Relaxed structures from a DFT study of Au at the Σ9 (114)[1-10] symmetric tilt grain boundary in bcc Mo

They can include metastable forms and reference structures, such as a clean host or a free molecule. Learned potentials proposed many of the starting structures, and made any amorphous part.

A periodic cell (1 Au and 143 Mo atoms), relaxed in r2SCAN with the first 20 atoms held:
144
Lattice="8.9117 0 0 0 9.4523 0 0 0 27.2938" pbc="T T T"
Mo 1.114 3.699 0.082
Mo 5.57 3.699 0.082
Mo 3.342 8.425 0.082
Mo 7.798 8.425 0.082
Mo 1.114 1.07 0.304
Mo 5.57 1.07 0.304
Mo 3.342 5.796 0.304
Mo 7.798 5.796 0.304
Mo 3.342 3.192 1.466
Mo 7.798 3.192 1.466
Mo 1.114 7.918 1.466
Mo 5.57 7.918 1.466
Mo 3.342 0.528 25.355
Mo 7.798 0.528 25.355
Mo 1.114 5.255 25.355
Mo 5.57 5.255 25.355
Mo 3.342 3.078 26.033
Mo 7.798 3.078 26.033
Mo 1.114 7.804 26.033
Mo 5.57 7.804 26.033
Mo 3.343 0.623 2.089
Mo 7.798 0.625 2.085
Mo 1.116 5.352 2.083
Mo 5.569 5.352 2.084
Mo 1.116 2.659 2.857
Mo 5.571 2.66 2.857
Mo 3.344 7.386 2.861
Mo 7.8 7.386 2.864
Mo 1.117 0.061 3.553
Mo 5.571 0.061 3.553
Mo 3.343 4.785 3.555
Mo 7.8 4.786 3.553
Mo 3.343 2.129 4.347
Mo 7.799 2.128 4.346
Mo 1.116 6.855 4.343
Mo 5.569 6.855 4.342
Mo 1.116 4.254 5.041
Mo 5.571 4.254 5.041
Mo 7.799 8.978 5.043
Mo 3.343 8.978 5.05
Mo 1.117 1.623 5.809
Mo 5.57 1.623 5.809
Mo 3.343 6.348 5.813
Mo 7.8 6.341 5.825
Mo 3.343 3.733 6.528
Mo 7.799 3.728 6.516
Mo 1.116 8.459 6.518
Mo 5.571 8.459 6.518
Mo 3.343 1.087 7.318
Mo 7.798 1.076 7.296
Mo 1.11 5.816 7.304
Mo 5.576 5.816 7.304
Mo 1.115 3.203 8.011
Mo 5.57 3.203 8.011
Mo 3.342 7.924 8.026
Mo 7.798 7.928 8.019
Mo 1.12 0.575 8.776
Mo 5.563 0.575 8.776
Mo 3.343 5.306 8.766
Mo 7.798 5.291 8.795
Mo 7.799 2.658 9.434
Mo 3.343 2.688 9.499
Mo 1.115 7.421 9.483
Mo 5.57 7.422 9.483
Mo 1.131 4.777 10.243
Mo 5.554 4.776 10.244
Mo 7.798 0.034 10.264
Mo 3.341 0.05 10.293
Mo 1.093 2.183 10.995
Mo 5.594 2.183 10.994
Mo 3.344 6.89 11.005
Mo 7.799 6.904 10.995
Mo 3.343 4.197 11.666
Mo 1.121 8.895 11.693
Mo 5.565 8.895 11.693
Au 7.8 4.084 11.802
Mo 7.799 1.478 12.383
Mo 3.344 1.648 12.385
Mo 1.114 6.343 12.361
Mo 5.574 6.343 12.362
Mo 1.112 1.013 13.717
Mo 5.574 1.013 13.717
Mo 3.342 5.737 13.72
Mo 7.799 5.804 13.777
Mo 3.338 8.352 13.942
Mo 1.141 3.636 14.075
Mo 5.537 3.638 14.077
Mo 7.793 8.346 14.097
Mo 3.34 1.522 15.12
Mo 7.795 1.542 15.117
Mo 1.102 6.258 15.114
Mo 5.577 6.257 15.114
Mo 3.339 4.106 15.747
Mo 7.795 4.114 15.762
Mo 1.112 8.832 15.752
Mo 5.567 8.831 15.751
Mo 1.111 2.069 16.512
Mo 5.567 2.069 16.513
Mo 3.34 6.79 16.513
Mo 7.795 6.805 16.546
Mo 1.109 4.673 17.23
Mo 5.571 4.673 17.23
Mo 3.34 9.394 17.214
Mo 7.795 9.396 17.226
Mo 3.34 2.597 18.004
Mo 7.796 2.596 18.005
Mo 1.114 7.32 18.009
Mo 5.566 7.32 18.009
Mo 1.114 0.473 18.707
Mo 5.566 0.473 18.707
Mo 3.34 5.197 18.707
Mo 7.796 5.197 18.713
Mo 1.114 3.098 19.472
Mo 5.567 3.098 19.472
Mo 3.341 7.826 19.473
Mo 7.797 7.83 19.481
Mo 3.341 0.988 20.185
Mo 7.796 0.99 20.19
Mo 1.114 5.717 20.192
Mo 5.567 5.717 20.192
Mo 3.341 3.632 20.977
Mo 7.797 3.633 20.977
Mo 1.114 8.36 20.977
Mo 5.568 8.36 20.976
Mo 1.113 1.519 21.683
Mo 5.569 1.519 21.684
Mo 3.341 6.246 21.683
Mo 7.797 6.246 21.685
Mo 1.114 4.143 22.436
Mo 5.569 4.143 22.436
Mo 3.341 8.87 22.436
Mo 7.798 8.871 22.438
Mo 3.341 2.022 23.153
Mo 7.798 2.023 23.154
Mo 1.114 6.749 23.155
Mo 5.569 6.749 23.155
Mo 3.342 4.681 23.94
Mo 7.798 4.682 23.941
Mo 1.114 9.408 23.94
Mo 5.571 9.408 23.94
Mo 1.115 2.558 24.65
Mo 5.57 2.558 24.651
Mo 3.343 7.284 24.65
Mo 7.798 7.282 24.652

A periodic cell (1 Au and 143 Mo atoms), relaxed in r2SCAN with the first 20 atoms held:
144
Lattice="8.9117 0 0 0 9.4523 0 0 0 27.2938" pbc="T T T"
Mo 1.114 3.699 0.082
Mo 5.57 3.699 0.082
Mo 3.342 8.425 0.082
Mo 7.798 8.425 0.082
Mo 1.114 1.07 0.304
Mo 5.57 1.07 0.304
Mo 3.342 5.796 0.304
Mo 7.798 5.796 0.304
Mo 3.342 3.192 1.466
Mo 7.798 3.192 1.466
Mo 1.114 7.918 1.466
Mo 5.57 7.918 1.466
Mo 3.342 0.528 25.355
Mo 7.798 0.528 25.355
Mo 1.114 5.255 25.355
Mo 5.57 5.255 25.355
Mo 3.342 3.078 26.033
Mo 7.798 3.078 26.033
Mo 1.114 7.804 26.033
Mo 5.57 7.804 26.033
Mo 3.342 0.621 2.088
Mo 7.798 0.62 2.088
Mo 1.115 5.345 2.09
Mo 5.569 5.345 2.09
Mo 1.115 2.653 2.862
Mo 5.57 2.653 2.862
Mo 3.343 7.377 2.857
Mo 7.799 7.378 2.857
Mo 1.116 0.05 3.557
Mo 5.571 0.049 3.557
Mo 3.343 4.775 3.565
Mo 7.799 4.775 3.558
Mo 3.342 2.118 4.344
Mo 7.798 2.115 4.348
Mo 1.114 6.839 4.346
Mo 5.57 6.84 4.346
Mo 1.113 4.235 5.048
Mo 5.572 4.234 5.049
Mo 3.343 8.963 5.047
Mo 7.798 8.964 5.044
Mo 1.113 1.604 5.814
Mo 5.571 1.604 5.814
Mo 3.343 6.32 5.81
Mo 7.798 6.33 5.81
Mo 3.341 3.7 6.544
Mo 7.798 3.713 6.524
Mo 1.114 8.437 6.525
Mo 5.57 8.437 6.524
Mo 3.341 1.071 7.297
Mo 7.797 1.066 7.32
Mo 1.116 5.787 7.319
Mo 5.567 5.787 7.319
Mo 1.12 3.176 8.029
Mo 5.563 3.177 8.028
Mo 3.341 7.885 8.005
Mo 7.797 7.905 8.022
Mo 1.109 0.545 8.778
Mo 5.572 0.545 8.778
Mo 3.341 5.258 8.798
Mo 7.796 5.27 8.775
Mo 3.34 2.636 9.55
Mo 7.797 2.676 9.474
Mo 1.099 7.381 9.494
Mo 5.583 7.381 9.494
Mo 3.341 9.376 10.143
Mo 7.797 0.01 10.301
Mo 1.123 4.733 10.294
Mo 5.559 4.732 10.294
Mo 1.053 2.151 10.992
Mo 5.631 2.151 10.991
Mo 3.342 6.859 10.982
Mo 7.797 6.875 10.985
Mo 7.798 4.197 11.704
Mo 1.129 8.905 11.734
Mo 5.553 8.905 11.732
Mo 3.34 4.128 11.768
Au 3.343 1.378 12.327
Mo 7.798 1.644 12.391
Mo 1.115 6.343 12.368
Mo 5.568 6.34 12.368
Mo 7.796 8.441 13.596
Mo 3.341 5.761 13.711
Mo 7.798 5.79 13.717
Mo 1.068 1.09 13.761
Mo 5.618 1.087 13.76
Mo 1.038 3.723 14.041
Mo 5.637 3.722 14.048
Mo 3.338 8.379 13.954
Mo 3.341 1.624 15.06
Mo 1.11 6.323 15.112
Mo 5.57 6.323 15.111
Mo 7.796 1.587 15.161
Mo 3.34 4.151 15.74
Mo 1.113 8.891 15.724
Mo 5.567 8.891 15.726
Mo 7.795 4.156 15.755
Mo 1.121 2.109 16.519
Mo 5.559 2.109 16.519
Mo 3.34 6.83 16.498
Mo 7.796 6.847 16.496
Mo 1.113 4.714 17.218
Mo 5.567 4.715 17.218
Mo 3.341 9.43 17.182
Mo 7.796 9.428 17.218
Mo 3.341 2.627 17.985
Mo 7.797 2.637 18.014
Mo 1.117 7.363 17.999
Mo 5.565 7.363 18
Mo 1.115 0.505 18.701
Mo 5.566 0.506 18.701
Mo 3.34 5.231 18.7
Mo 7.796 5.236 18.704
Mo 1.113 3.131 19.472
Mo 5.569 3.131 19.472
Mo 3.341 7.856 19.458
Mo 7.797 7.856 19.462
Mo 3.341 1.012 20.171
Mo 7.798 1.013 20.18
Mo 1.113 5.745 20.181
Mo 5.569 5.745 20.181
Mo 3.342 3.656 20.967
Mo 7.797 3.656 20.976
Mo 1.114 8.382 20.974
Mo 5.569 8.382 20.974
Mo 1.115 1.539 21.679
Mo 5.568 1.539 21.679
Mo 3.342 6.265 21.676
Mo 7.798 6.266 21.678
Mo 1.115 4.161 22.432
Mo 5.569 4.161 22.433
Mo 3.342 8.885 22.429
Mo 7.798 8.886 22.43
Mo 3.342 2.034 23.148
Mo 7.797 2.034 23.15
Mo 1.114 6.762 23.15
Mo 5.569 6.762 23.15
Mo 3.342 4.69 23.936
Mo 7.799 4.691 23.939
Mo 1.115 9.418 23.939
Mo 5.569 9.418 23.94
Mo 1.115 2.564 24.649
Mo 5.57 2.564 24.649
Mo 3.342 7.289 24.647
Mo 7.798 7.291 24.647

A slab (1 Au and 144 Mo atoms), relaxed in r2SCAN with the first 20 atoms held:
145
Lattice="8.9117 0 0 0 9.4523 0 0 0 38.85" pbc="T T F"
Mo 3.34 0.533 18.124
Mo 7.796 0.533 18.124
Mo 1.112 5.259 18.124
Mo 5.568 5.259 18.124
Mo 3.34 3.082 18.81
Mo 7.796 3.082 18.81
Mo 1.112 7.808 18.81
Mo 5.568 7.808 18.81
Mo 1.112 3.729 20.151
Mo 5.568 3.729 20.151
Mo 3.34 8.455 20.151
Mo 7.796 8.455 20.151
Mo 1.112 1.107 20.379
Mo 5.568 1.107 20.379
Mo 3.34 5.833 20.379
Mo 7.796 5.833 20.379
Mo 3.34 3.213 21.536
Mo 7.796 3.213 21.536
Mo 1.112 7.939 21.536
Mo 5.568 7.939 21.536
Au 3.341 2.94 5.465
Mo 1.147 1.118 6.465
Mo 5.532 1.117 6.465
Mo 3.339 5.664 6.49
Mo 7.796 5.75 6.497
Mo 1.1 3.532 7.121
Mo 5.578 3.532 7.12
Mo 7.795 8.261 7.131
Mo 3.339 8.219 7.151
Mo 7.795 1.508 7.735
Mo 3.339 1.467 7.799
Mo 1.102 6.212 7.762
Mo 5.574 6.212 7.762
Mo 1.108 8.853 8.444
Mo 5.572 8.853 8.445
Mo 7.796 4.143 8.461
Mo 3.34 4.15 8.493
Mo 1.107 2.073 9.291
Mo 5.572 2.074 9.291
Mo 3.339 6.806 9.265
Mo 7.795 6.806 9.278
Mo 1.107 4.683 10.008
Mo 5.571 4.683 10.008
Mo 3.339 9.402 10.012
Mo 7.794 9.409 9.994
Mo 7.795 2.567 10.745
Mo 1.111 7.3 10.746
Mo 5.569 7.3 10.746
Mo 3.339 2.562 10.759
Mo 1.109 0.454 11.467
Mo 5.57 0.454 11.468
Mo 3.34 5.18 11.477
Mo 7.796 5.183 11.478
Mo 3.34 7.813 12.241
Mo 7.796 7.816 12.243
Mo 1.111 3.086 12.252
Mo 5.568 3.086 12.251
Mo 3.339 0.989 12.963
Mo 7.795 0.99 12.96
Mo 1.11 5.715 12.962
Mo 5.569 5.715 12.962
Mo 3.34 3.627 13.727
Mo 7.795 3.626 13.725
Mo 1.112 8.353 13.723
Mo 5.567 8.353 13.723
Mo 1.112 1.515 14.445
Mo 5.568 1.515 14.446
Mo 3.34 6.243 14.45
Mo 7.796 6.243 14.45
Mo 1.112 4.142 15.204
Mo 5.569 4.142 15.204
Mo 3.341 8.865 15.204
Mo 7.796 8.866 15.203
Mo 3.341 2.018 15.927
Mo 7.796 2.019 15.926
Mo 1.112 6.746 15.926
Mo 5.569 6.746 15.926
Mo 3.341 4.676 16.703
Mo 7.797 4.676 16.702
Mo 1.113 9.402 16.704
Mo 5.569 9.402 16.704
Mo 1.113 2.556 17.424
Mo 5.569 2.556 17.424
Mo 3.341 7.282 17.425
Mo 7.797 7.282 17.425
Mo 3.34 0.647 22.167
Mo 7.796 0.647 22.167
Mo 1.112 5.373 22.167
Mo 5.568 5.373 22.167
Mo 1.113 2.684 22.931
Mo 5.569 2.684 22.931
Mo 3.341 7.41 22.932
Mo 7.797 7.41 22.932
Mo 1.113 0.084 23.63
Mo 5.569 0.084 23.63
Mo 3.341 4.81 23.63
Mo 7.797 4.81 23.63
Mo 3.34 2.155 24.423
Mo 7.795 2.155 24.423
Mo 1.111 6.881 24.423
Mo 5.567 6.881 24.423
Mo 1.112 4.278 25.135
Mo 5.568 4.278 25.135
Mo 3.34 9.004 25.135
Mo 7.795 9.004 25.135
Mo 1.111 1.647 25.885
Mo 5.567 1.647 25.885
Mo 3.339 6.373 25.885
Mo 7.795 6.373 25.885
Mo 3.34 3.757 26.596
Mo 7.796 3.757 26.596
Mo 1.112 8.483 26.596
Mo 5.567 8.483 26.596
Mo 3.339 1.114 27.388
Mo 7.795 1.114 27.388
Mo 1.111 5.84 27.388
Mo 5.567 5.84 27.388
Mo 1.111 3.23 28.104
Mo 5.567 3.23 28.104
Mo 3.339 7.956 28.104
Mo 7.795 7.956 28.104
Mo 1.11 0.618 28.847
Mo 5.566 0.618 28.847
Mo 3.338 5.344 28.847
Mo 7.794 5.344 28.847
Mo 3.339 2.736 29.561
Mo 7.795 2.736 29.561
Mo 1.111 7.462 29.561
Mo 5.567 7.462 29.561
Mo 3.339 0.07 30.401
Mo 7.795 0.07 30.401
Mo 1.111 4.797 30.401
Mo 5.567 4.797 30.401
Mo 1.111 2.156 31.093
Mo 5.567 2.156 31.093
Mo 3.339 6.882 31.093
Mo 7.795 6.882 31.093
Mo 3.338 4.173 31.713
Mo 7.794 4.173 31.713
Mo 1.11 8.899 31.713
Mo 5.565 8.899 31.712
Mo 3.339 1.715 32.356
Mo 7.794 1.715 32.356
Mo 1.111 6.441 32.356
Mo 5.567 6.441 32.356

A slab (1 Au and 143 Mo atoms), relaxed in r2SCAN with the first 20 atoms held:
144
Lattice="8.9117 0 0 0 9.4523 0 0 0 38.85" pbc="T T F"
Mo 3.34 0.533 18.124
Mo 7.796 0.533 18.124
Mo 1.112 5.259 18.124
Mo 5.568 5.259 18.124
Mo 3.34 3.082 18.81
Mo 7.796 3.082 18.81
Mo 1.112 7.808 18.81
Mo 5.568 7.808 18.81
Mo 1.112 3.729 20.151
Mo 5.568 3.729 20.151
Mo 3.34 8.455 20.151
Mo 7.796 8.455 20.151
Mo 1.112 1.107 20.379
Mo 5.568 1.107 20.379
Mo 3.34 5.833 20.379
Mo 7.796 5.833 20.379
Mo 3.34 3.213 21.536
Mo 7.796 3.213 21.536
Mo 1.112 7.939 21.536
Mo 5.568 7.939 21.536
Mo 1.112 1.049 6.496
Mo 5.568 1.049 6.496
Mo 3.34 5.776 6.497
Mo 7.795 5.776 6.497
Mo 1.11 3.508 7.136
Mo 5.566 3.508 7.136
Mo 3.338 8.235 7.136
Mo 7.794 8.234 7.136
Mo 3.338 1.495 7.759
Mo 7.794 1.495 7.759
Mo 1.11 6.222 7.759
Mo 5.566 6.222 7.759
Mo 3.339 4.136 8.454
Mo 7.795 4.136 8.454
Mo 1.111 8.862 8.454
Mo 5.567 8.862 8.454
Mo 1.111 2.075 9.287
Mo 5.567 2.075 9.287
Mo 3.339 6.801 9.286
Mo 7.795 6.801 9.287
Mo 1.11 4.682 10.005
Mo 5.566 4.682 10.005
Mo 3.338 9.409 10.005
Mo 7.794 9.409 10.005
Mo 3.339 2.569 10.749
Mo 7.795 2.57 10.749
Mo 1.111 7.296 10.749
Mo 5.567 7.296 10.749
Mo 1.111 0.455 11.473
Mo 5.567 0.455 11.473
Mo 3.339 5.181 11.473
Mo 7.795 5.181 11.473
Mo 1.111 3.089 12.247
Mo 5.567 3.089 12.247
Mo 3.339 7.815 12.248
Mo 7.795 7.815 12.248
Mo 3.339 0.99 12.961
Mo 7.795 0.99 12.961
Mo 1.111 5.716 12.961
Mo 5.567 5.716 12.961
Mo 3.339 3.628 13.723
Mo 7.795 3.628 13.724
Mo 1.111 8.354 13.724
Mo 5.567 8.354 13.724
Mo 1.112 1.516 14.447
Mo 5.567 1.516 14.447
Mo 3.34 6.242 14.447
Mo 7.795 6.242 14.447
Mo 1.112 4.141 15.204
Mo 5.568 4.141 15.204
Mo 3.34 8.867 15.204
Mo 7.796 8.867 15.204
Mo 3.341 2.019 15.926
Mo 7.796 2.019 15.926
Mo 1.113 6.746 15.926
Mo 5.569 6.746 15.926
Mo 3.341 4.676 16.702
Mo 7.797 4.676 16.703
Mo 1.113 9.402 16.703
Mo 5.569 9.402 16.703
Mo 1.113 2.556 17.425
Mo 5.569 2.556 17.425
Mo 3.341 7.282 17.423
Mo 7.797 7.282 17.424
Mo 3.34 0.648 22.169
Mo 7.796 0.649 22.165
Mo 1.113 5.373 22.164
Mo 5.567 5.373 22.165
Mo 1.112 2.686 22.933
Mo 5.569 2.686 22.934
Mo 3.34 7.411 22.925
Mo 7.797 7.41 22.93
Mo 1.113 0.085 23.628
Mo 5.567 0.085 23.627
Mo 3.34 4.81 23.638
Mo 7.796 4.81 23.635
Mo 3.339 2.157 24.422
Mo 7.795 2.153 24.423
Mo 1.11 6.881 24.421
Mo 5.567 6.881 24.421
Mo 1.108 4.278 25.131
Mo 5.569 4.278 25.132
Mo 3.339 9.005 25.136
Mo 7.795 9.008 25.13
Mo 1.109 1.65 25.885
Mo 5.568 1.649 25.885
Mo 3.338 6.372 25.873
Mo 7.794 6.378 25.884
Mo 3.339 3.746 26.617
Mo 7.795 3.757 26.605
Mo 1.112 8.489 26.597
Mo 5.565 8.489 26.596
Mo 3.338 1.116 27.387
Mo 7.794 1.12 27.392
Mo 1.112 5.843 27.384
Mo 5.565 5.843 27.384
Mo 1.12 3.233 28.102
Mo 5.556 3.233 28.102
Mo 3.337 7.95 28.099
Mo 7.794 7.958 28.103
Mo 3.338 5.352 28.837
Mo 1.105 0.633 28.854
Mo 5.569 0.632 28.854
Mo 7.792 5.345 28.853
Mo 3.338 2.74 29.62
Mo 7.794 2.739 29.566
Mo 1.103 7.462 29.553
Mo 5.574 7.463 29.553
Mo 3.338 9.44 30.318
Mo 7.794 0.061 30.408
Mo 1.117 4.819 30.402
Mo 5.559 4.818 30.402
Mo 1.023 2.165 31.073
Mo 5.654 2.165 31.073
Mo 3.339 6.867 31.088
Mo 7.794 6.933 31.1
Mo 3.336 4.226 31.658
Mo 7.793 4.21 31.712
Mo 1.161 8.935 31.717
Mo 5.515 8.934 31.718
Mo 1.112 6.47 32.344
Mo 5.566 6.473 32.344
Mo 7.794 1.76 32.371
Au 3.339 1.504 32.525

A slab (1 Au and 144 Mo atoms), relaxed in r2SCAN with the first 20 atoms held:
145
Lattice="8.9117 0 0 0 9.4523 0 0 0 38.85" pbc="T T F"
Mo 3.34 0.533 18.124
Mo 7.796 0.533 18.124
Mo 1.112 5.259 18.124
Mo 5.568 5.259 18.124
Mo 3.34 3.082 18.81
Mo 7.796 3.082 18.81
Mo 1.112 7.808 18.81
Mo 5.568 7.808 18.81
Mo 1.112 3.729 20.151
Mo 5.568 3.729 20.151
Mo 3.34 8.455 20.151
Mo 7.796 8.455 20.151
Mo 1.112 1.107 20.379
Mo 5.568 1.107 20.379
Mo 3.34 5.833 20.379
Mo 7.796 5.833 20.379
Mo 3.34 3.213 21.536
Mo 7.796 3.213 21.536
Mo 1.112 7.939 21.536
Mo 5.568 7.939 21.536
Mo 1.112 1.048 6.496
Mo 5.567 1.048 6.496
Mo 3.34 5.774 6.496
Mo 7.795 5.774 6.496
Mo 1.11 3.507 7.136
Mo 5.566 3.507 7.136
Mo 3.338 8.233 7.136
Mo 7.794 8.233 7.136
Mo 3.338 1.494 7.759
Mo 7.794 1.494 7.759
Mo 1.11 6.22 7.759
Mo 5.566 6.22 7.759
Mo 3.339 4.135 8.453
Mo 7.795 4.135 8.453
Mo 1.111 8.861 8.453
Mo 5.567 8.861 8.454
Mo 1.111 2.074 9.286
Mo 5.567 2.074 9.286
Mo 3.339 6.8 9.287
Mo 7.795 6.8 9.287
Mo 1.11 4.681 10.005
Mo 5.566 4.681 10.005
Mo 3.338 9.407 10.005
Mo 7.794 9.407 10.005
Mo 3.339 2.568 10.749
Mo 7.795 2.568 10.749
Mo 1.111 7.294 10.749
Mo 5.567 7.294 10.749
Mo 1.111 0.454 11.473
Mo 5.567 0.454 11.473
Mo 3.339 5.18 11.473
Mo 7.795 5.18 11.473
Mo 1.111 3.087 12.247
Mo 5.567 3.087 12.247
Mo 3.339 7.814 12.248
Mo 7.795 7.814 12.248
Mo 3.339 0.989 12.961
Mo 7.795 0.989 12.961
Mo 1.111 5.715 12.961
Mo 5.567 5.715 12.961
Mo 3.339 3.627 13.724
Mo 7.795 3.627 13.724
Mo 1.111 8.353 13.724
Mo 5.567 8.353 13.724
Mo 1.112 1.515 14.447
Mo 5.567 1.515 14.447
Mo 3.34 6.242 14.447
Mo 7.795 6.242 14.447
Mo 1.112 4.14 15.204
Mo 5.568 4.14 15.204
Mo 3.34 8.866 15.204
Mo 7.796 8.866 15.204
Mo 3.341 2.018 15.926
Mo 7.796 2.018 15.926
Mo 1.113 6.745 15.926
Mo 5.569 6.745 15.926
Mo 3.341 4.675 16.703
Mo 7.797 4.675 16.703
Mo 1.113 9.402 16.703
Mo 5.569 9.401 16.703
Mo 1.113 2.556 17.424
Mo 5.569 2.556 17.424
Mo 3.341 7.282 17.424
Mo 7.797 7.282 17.424
Mo 3.34 0.648 22.167
Mo 7.796 0.648 22.167
Mo 1.112 5.373 22.165
Mo 5.568 5.374 22.166
Mo 1.113 2.684 22.934
Mo 5.569 2.684 22.931
Mo 3.34 7.41 22.931
Mo 7.798 7.41 22.931
Mo 1.112 0.084 23.63
Mo 5.568 0.084 23.628
Mo 3.341 4.81 23.629
Mo 7.796 4.81 23.629
Mo 3.339 2.154 24.424
Mo 7.795 2.154 24.425
Mo 1.111 6.881 24.423
Mo 5.567 6.881 24.422
Mo 1.111 4.276 25.134
Mo 5.567 4.277 25.131
Mo 3.339 9.004 25.135
Mo 7.795 9.004 25.135
Mo 1.111 1.644 25.891
Mo 5.567 1.646 25.882
Mo 3.338 6.372 25.882
Mo 7.795 6.372 25.882
Mo 3.34 3.755 26.596
Mo 7.794 3.755 26.596
Mo 1.111 8.483 26.596
Mo 5.567 8.483 26.594
Mo 3.336 1.113 27.392
Mo 7.797 1.113 27.393
Mo 1.11 5.838 27.39
Mo 5.566 5.841 27.385
Mo 1.11 3.225 28.115
Mo 5.566 3.229 28.097
Mo 3.337 7.957 28.102
Mo 7.795 7.958 28.102
Mo 5.565 0.619 28.84
Mo 3.339 5.344 28.843
Mo 7.792 5.344 28.843
Mo 1.11 0.614 28.868
Mo 1.111 7.451 29.547
Mo 3.338 2.736 29.563
Mo 7.795 2.737 29.563
Mo 5.566 7.468 29.556
Mo 3.334 0.073 30.416
Mo 7.798 0.073 30.416
Mo 1.111 4.793 30.393
Mo 5.566 4.801 30.39
Mo 1.111 2.185 31.104
Mo 5.566 2.171 31.081
Mo 3.345 6.885 31.084
Mo 7.788 6.885 31.085
Mo 3.356 4.186 31.709
Mo 7.776 4.184 31.709
Mo 5.565 8.908 31.708
Mo 1.11 8.815 31.777
Mo 3.372 1.744 32.368
Mo 7.76 1.744 32.368
Mo 1.111 6.441 32.365
Mo 5.566 6.46 32.355
Au 1.109 1.109 33.828

A slab (1 Au and 143 Mo atoms), relaxed in r2SCAN with the first 20 atoms held:
144
Lattice="8.9117 0 0 0 9.4523 0 0 0 38.85" pbc="T T F"
Mo 3.34 0.533 18.124
Mo 7.796 0.533 18.124
Mo 1.112 5.259 18.124
Mo 5.568 5.259 18.124
Mo 3.34 3.082 18.81
Mo 7.796 3.082 18.81
Mo 1.112 7.808 18.81
Mo 5.568 7.808 18.81
Mo 1.112 3.729 20.151
Mo 5.568 3.729 20.151
Mo 3.34 8.455 20.151
Mo 7.796 8.455 20.151
Mo 1.112 1.107 20.379
Mo 5.568 1.107 20.379
Mo 3.34 5.833 20.379
Mo 7.796 5.833 20.379
Mo 3.34 3.213 21.536
Mo 7.796 3.213 21.536
Mo 1.112 7.939 21.536
Mo 5.568 7.939 21.536
Mo 1.113 0.627 6.491
Mo 5.567 1.014 6.508
Mo 3.295 5.742 6.515
Mo 7.84 5.744 6.514
Au 1.111 3.47 6.876
Mo 3.315 8.259 7.125
Mo 7.818 8.259 7.127
Mo 5.567 3.466 7.165
Mo 5.566 6.229 7.726
Mo 3.287 1.486 7.753
Mo 7.846 1.485 7.753
Mo 1.11 6.235 7.78
Mo 3.365 4.167 8.477
Mo 7.77 4.167 8.476
Mo 1.112 8.834 8.536
Mo 5.567 8.873 8.455
Mo 1.111 2.058 9.294
Mo 5.567 2.064 9.266
Mo 3.344 6.791 9.293
Mo 7.788 6.791 9.294
Mo 1.111 4.654 9.987
Mo 5.567 4.676 9.991
Mo 3.353 9.411 10.002
Mo 7.78 9.411 10.002
Mo 5.567 7.289 10.741
Mo 3.336 2.568 10.751
Mo 7.798 2.568 10.751
Mo 1.112 7.284 10.769
Mo 1.111 0.455 11.482
Mo 5.567 0.452 11.48
Mo 3.339 5.175 11.477
Mo 7.795 5.176 11.477
Mo 5.567 3.084 12.232
Mo 1.111 3.086 12.25
Mo 3.338 7.813 12.256
Mo 7.796 7.813 12.256
Mo 1.111 5.709 12.946
Mo 3.34 0.991 12.958
Mo 7.795 0.991 12.959
Mo 5.567 5.713 12.952
Mo 3.338 3.627 13.728
Mo 7.797 3.627 13.728
Mo 1.112 8.348 13.735
Mo 5.567 8.353 13.722
Mo 1.112 1.513 14.446
Mo 3.343 6.239 14.45
Mo 7.792 6.24 14.45
Mo 5.567 1.514 14.451
Mo 1.113 4.139 15.205
Mo 5.568 4.135 15.202
Mo 3.341 8.865 15.209
Mo 7.795 8.865 15.208
Mo 3.34 2.016 15.926
Mo 7.796 2.016 15.927
Mo 1.112 6.744 15.92
Mo 5.569 6.741 15.923
Mo 3.341 4.675 16.705
Mo 7.796 4.675 16.705
Mo 1.113 9.401 16.705
Mo 5.568 9.399 16.701
Mo 1.113 2.555 17.423
Mo 5.569 2.554 17.426
Mo 3.34 7.281 17.425
Mo 7.797 7.281 17.425
Mo 3.34 0.647 22.167
Mo 7.796 0.647 22.167
Mo 1.112 5.373 22.167
Mo 5.568 5.373 22.167
Mo 1.113 2.684 22.931
Mo 5.569 2.684 22.931
Mo 3.341 7.41 22.932
Mo 7.797 7.41 22.932
Mo 1.113 0.084 23.63
Mo 5.569 0.084 23.63
Mo 3.341 4.81 23.63
Mo 7.796 4.81 23.63
Mo 3.339 2.155 24.423
Mo 7.795 2.155 24.423
Mo 1.111 6.881 24.423
Mo 5.567 6.881 24.423
Mo 1.112 4.278 25.135
Mo 5.567 4.278 25.135
Mo 3.34 9.004 25.135
Mo 7.795 9.005 25.135
Mo 1.111 1.647 25.885
Mo 5.567 1.647 25.885
Mo 3.339 6.373 25.885
Mo 7.795 6.373 25.885
Mo 3.339 3.756 26.596
Mo 7.795 3.756 26.596
Mo 1.111 8.483 26.596
Mo 5.567 8.483 26.596
Mo 3.339 1.114 27.388
Mo 7.795 1.114 27.388
Mo 1.111 5.84 27.388
Mo 5.567 5.84 27.388
Mo 1.111 3.23 28.104
Mo 5.566 3.23 28.104
Mo 3.338 7.956 28.104
Mo 7.794 7.956 28.104
Mo 1.11 0.617 28.847
Mo 5.566 0.617 28.847
Mo 3.338 5.343 28.847
Mo 7.794 5.343 28.847
Mo 3.339 2.736 29.561
Mo 7.795 2.736 29.561
Mo 1.111 7.462 29.561
Mo 5.567 7.462 29.561
Mo 3.339 0.07 30.401
Mo 7.795 0.07 30.401
Mo 1.111 4.796 30.401
Mo 5.567 4.796 30.401
Mo 1.111 2.155 31.093
Mo 5.566 2.155 31.093
Mo 3.338 6.881 31.093
Mo 7.794 6.881 31.093
Mo 3.338 4.173 31.712
Mo 7.793 4.173 31.712
Mo 1.11 8.899 31.712
Mo 5.565 8.899 31.712
Mo 3.339 1.714 32.356
Mo 7.794 1.714 32.356
Mo 1.111 6.44 32.356
Mo 5.567 6.44 32.356
